Relaxed structures: Fm-3m SrSe(100) on P-3m1 Ag2BaS2(0001)

5 cells of SrSe(100) on 6 of Ag2BaS2(0001), with [011] along [11-20]; the film is strained by +2.3% and −1.5% in the plane and +0.1% along its normal. The learned potential PET-MAD placed the film on the substrate, for up to three pairs of terminations. DFT then relaxed up to 6 Å on each side of the interface, with the rest of the substrate held and the rest of the film rigid, and the same atoms of each slab alone.

The interface (48 Ag, 24 Ba, 48 S, 30 Se and 30 Sr atoms), relaxed in r2SCAN+rVV10:
180
Lattice="4.3526 0 0 0 22.6168 0 0 0 60.48" pbc="T T F"
Ag 2.178 1.255 7.826
Ag 0.002 5.025 7.826
Ag 2.178 8.794 7.826
Ag 0.002 12.564 7.826
Ag 2.178 16.333 7.826
Ag 0.002 20.103 7.826
S 0.001 2.513 8.299
S 2.178 6.282 8.299
S 0.001 10.052 8.299
S 2.178 13.821 8.299
S 0.001 17.591 8.299
S 2.178 21.36 8.299
Ba 0.002 0 10.228
Ba 2.179 3.77 10.228
Ba 0.002 7.539 10.228
Ba 2.179 11.309 10.228
Ba 0.002 15.078 10.228
Ba 2.179 18.848 10.228
S 2.179 1.255 12.071
S 0.003 5.025 12.071
S 2.179 8.794 12.071
S 0.003 12.564 12.071
S 2.179 16.333 12.071
S 0.003 20.103 12.071
Ag 0 2.513 12.955
Ag 2.176 6.282 12.955
Ag 0 10.052 12.955
Ag 2.176 13.821 12.955
Ag 0 17.591 12.955
Ag 2.176 21.36 12.955
Ag 2.176 1.256 14.735
Ag 0 5.026 14.735
Ag 2.176 8.795 14.735
Ag 0 12.565 14.735
Ag 2.176 16.334 14.735
Ag 0 20.104 14.735
S 0 2.513 15.603
S 2.176 6.282 15.603
S 0 10.052 15.603
S 2.176 13.821 15.603
S 0 17.591 15.603
S 2.176 21.36 15.603
Ba 0 0 17.446
Ba 2.176 3.769 17.446
Ba 0 7.539 17.446
Ba 2.176 11.308 17.446
Ba 0 15.078 17.446
Ba 2.176 18.847 17.446
S 2.176 1.256 19.29
S 0 5.026 19.29
S 2.176 8.795 19.29
S 0 12.565 19.29
S 2.176 16.334 19.29
S 0 20.104 19.29
Ag 0 2.513 20.158
Ag 2.176 6.282 20.158
Ag 0 10.052 20.158
Ag 2.176 13.821 20.158
Ag 0 17.591 20.158
Ag 2.176 21.36 20.158
Ag 2.176 1.256 21.938
Ag 0 5.026 21.938
Ag 2.176 8.795 21.938
Ag 0 12.565 21.938
Ag 2.176 16.334 21.938
Ag 0 20.104 21.938
S 0 2.513 22.806
S 2.176 6.282 22.806
S 0 10.052 22.806
S 2.176 13.821 22.806
S 0 17.591 22.806
S 2.176 21.36 22.806
Ba 0 0 24.649
Ba 2.176 3.769 24.649
Ba 0 7.539 24.649
Ba 2.176 11.308 24.649
Ba 0 15.078 24.649
Ba 2.176 18.847 24.649
S 2.176 1.256 26.492
S 0 5.026 26.492
S 2.176 8.795 26.492
S 0 12.565 26.492
S 2.176 16.334 26.492
S 0 20.104 26.492
Ag 0 2.513 27.361
Ag 2.176 6.282 27.361
Ag 0 10.052 27.361
Ag 2.176 13.821 27.361
Ag 0 17.591 27.361
Ag 2.176 21.36 27.361
Ag 2.176 1.256 29.141
Ag 0 5.026 29.141
Ag 2.176 8.795 29.141
Ag 0 12.565 29.141
Ag 2.176 16.334 29.141
Ag 0 20.104 29.141
S 2.155 13.8 29.95
S 0 10.028 30.004
S 0.04 17.628 29.952
S 2.161 21.376 30.026
S 0.027 2.507 30.078
S 2.162 6.285 30.08
Ba 4.317 15.134 31.671
Ba 2.17 11.308 31.775
Ba 2.252 18.84 31.841
Ba 2.227 3.749 31.98
Ba 4.332 7.571 31.953
Ba 4.319 22.553 31.962
S 0.133 12.719 33.61
S 2.019 16.308 33.551
S 0.164 19.894 33.798
S 2.05 1.131 33.899
S 0.187 5.074 33.906
S 1.95 8.984 33.883
Ag 2.348 13.882 34.055
Ag 4.157 17.302 34.501
Ag 4.229 2.516 34.601
Ag 2.473 6.544 34.597
Ag 3.866 10.466 34.582
Ag 2.342 21.111 34.595
Sr 1.187 0.51 37.028
Sr 1.108 4.906 37.041
Sr 1.277 9.364 37.021
Se 3.36 11.677 37.033
Sr 1.115 14 37.012
Se 3.433 16.344 37.007
Sr 1.233 18.658 37.019
Se 3.362 2.715 37.148
Se 3.347 7.14 37.118
Se 3.315 20.904 37.128
Sr 3.367 11.718 40.145
Se 1.196 14.014 40.104
Sr 3.374 16.303 40.134
Se 1.189 18.558 40.137
Se 1.18 0.459 40.17
Sr 3.362 2.706 40.203
Se 1.18 4.955 40.173
Sr 3.355 7.198 40.186
Se 1.186 9.468 40.15
Sr 3.353 20.834 40.187
Sr 1.186 0.444 43.275
Se 3.363 2.705 43.275
Sr 1.186 4.967 43.275
Se 3.363 7.229 43.275
Sr 1.186 9.49 43.275
Se 3.363 11.752 43.275
Sr 1.186 14.014 43.275
Se 3.363 16.275 43.275
Sr 1.186 18.537 43.275
Se 3.363 20.799 43.275
Se 1.186 0.444 46.405
Sr 3.363 2.705 46.405
Se 1.186 4.967 46.405
Sr 3.363 7.229 46.405
Se 1.186 9.49 46.405
Sr 3.363 11.752 46.405
Se 1.186 14.014 46.405
Sr 3.363 16.275 46.405
Se 1.186 18.537 46.405
Sr 3.363 20.799 46.405
Sr 1.191 0.448 49.536
Se 3.363 2.709 49.511
Sr 1.191 4.972 49.536
Se 3.363 7.232 49.511
Sr 1.191 9.495 49.536
Se 3.363 11.755 49.511
Sr 1.191 14.018 49.536
Se 3.363 16.279 49.511
Sr 1.191 18.542 49.536
Se 3.363 20.802 49.511
Sr 3.365 2.708 52.569
Sr 3.365 7.231 52.569
Sr 3.365 11.755 52.569
Sr 3.365 16.278 52.569
Sr 3.365 20.801 52.569
Se 1.188 0.447 52.651
Se 1.188 4.97 52.651
Se 1.188 9.494 52.651
Se 1.188 14.017 52.651
Se 1.188 18.54 52.651

The strained slab of Fm-3m SrSe(100) alone (30 Se and 30 Sr atoms), relaxed in r2SCAN+rVV10:
60
Lattice="4.3526 0 0 0 22.6168 0 0 0 28.8" pbc="T T F"
Se 3.365 2.712 6.59
Se 3.365 7.235 6.59
Se 3.365 11.759 6.59
Se 3.365 16.282 6.59
Se 3.365 20.805 6.59
Sr 1.19 0.449 6.672
Sr 1.19 4.973 6.672
Sr 1.19 9.496 6.672
Sr 1.19 14.019 6.672
Sr 1.19 18.543 6.672
Se 1.186 0.45 9.729
Sr 3.364 2.711 9.704
Se 1.186 4.974 9.729
Sr 3.364 7.234 9.704
Se 1.186 9.497 9.729
Sr 3.364 11.757 9.704
Se 1.186 14.02 9.729
Sr 3.364 16.281 9.704
Se 1.186 18.544 9.729
Sr 3.364 20.804 9.704
Sr 1.187 0.447 12.835
Se 3.363 2.709 12.835
Sr 1.187 4.971 12.835
Se 3.363 7.232 12.835
Sr 1.187 9.494 12.835
Se 3.363 11.756 12.835
Sr 1.187 14.017 12.835
Se 3.363 16.279 12.835
Sr 1.187 18.541 12.835
Se 3.363 20.802 12.835
Se 1.187 0.447 15.964
Sr 3.363 2.709 15.964
Se 1.187 4.971 15.964
Sr 3.363 7.232 15.964
Se 1.187 9.494 15.964
Sr 3.363 11.756 15.964
Se 1.187 14.017 15.964
Sr 3.363 16.279 15.964
Se 1.187 18.541 15.964
Sr 3.363 20.802 15.964
Sr 1.192 0.452 19.096
Se 3.364 2.712 19.07
Sr 1.192 4.975 19.096
Se 3.364 7.236 19.07
Sr 1.192 9.499 19.096
Se 3.364 11.759 19.07
Sr 1.192 14.022 19.096
Se 3.364 16.283 19.07
Sr 1.192 18.546 19.096
Se 3.364 20.806 19.07
Sr 3.366 2.712 22.128
Sr 3.366 7.235 22.128
Sr 3.366 11.758 22.128
Sr 3.366 16.282 22.128
Sr 3.366 20.805 22.128
Se 1.188 0.45 22.21
Se 1.188 4.974 22.21
Se 1.188 9.497 22.21
Se 1.188 14.021 22.21
Se 1.188 18.544 22.21
